NaMnH3 (Pm-3m)

NaMnH3 was built from RbVH3 (Pm-3m; itself a randomly generated crystal) by replacing V by Mn, then replacing Rb by Na.

The geometry is from PBEsol (VASP, 520 eV cutoff) under symmetry constraints. Single-point runs followed with the hybrid PBE0 (VASP). Values from the machine-learned potential SevenNet-0 follow a separate relaxation.

Computing times, on virtual CPUs of a shared server
Method | k-points | One run
PBEsol (VASP) | 5×5×5 | 68 s on 1 CPU
r2SCAN (VASP) | 5×5×5 | 71 s on 4 CPUs
PBE0 (VASP) | 3×3×3 | 9.7 min on 2 CPUs
SevenNet-0 | n/a | under 1 s on 1 CPU
One run is the wall time to compute the 10-atom cell from scratch, at fixed geometry with those k-points, plus any analysis of its bands, orbitals and charges, which differs between methods.

The PBE0 k-mesh misses a band edge, which was reached by a step of 0.33 eV along the PBEsol bands. The formation energy's elemental references include antiferromagnetic fcc Mn. Bulk NaMnH3 was computed with one antiparallel order, which can lower its symmetry. At its relaxed geometry under PBEsol, the parallel order ends about 355 meV per magnetic atom lower, so the moment, gap and stability given are not the ground state's.

The crystal is cubic (Pm-3m). Its 10-atom cell in POSCAR format:
NaMnH3
1.0
3.6932 3.6932 0
3.6932 0 3.6932
3.6932 -3.6932 0
H Mn Na
6 2 2
Direct
0 0.5 0
0.5 0 0
0 0.5 0.5
0.5 0.5 0.5
0 0 0.5
0.5 0.5 0
0.25 0.5 0.75
0.75 0.5 0.25
0 0 0
0.5 0 0.5

Mn has 6 H at 1.85 Å.

Property | PBEsol | PBE0 | SevenNet-0
Band gap (eV) | 0.26 | 3.27 | n/a
Formation energy (eV/atom) | 0.051 | n/a | −0.089
Volume per atom (Å³) | 10.08 | n/a | 9.09
Bulk modulus (GPa) | 51 | n/a | 56
Shear modulus (GPa) | 35 | n/a | 31

At 0 K, PBEsol finds it unstable in this magnetic order. In PBEsol it is unstable against its elements.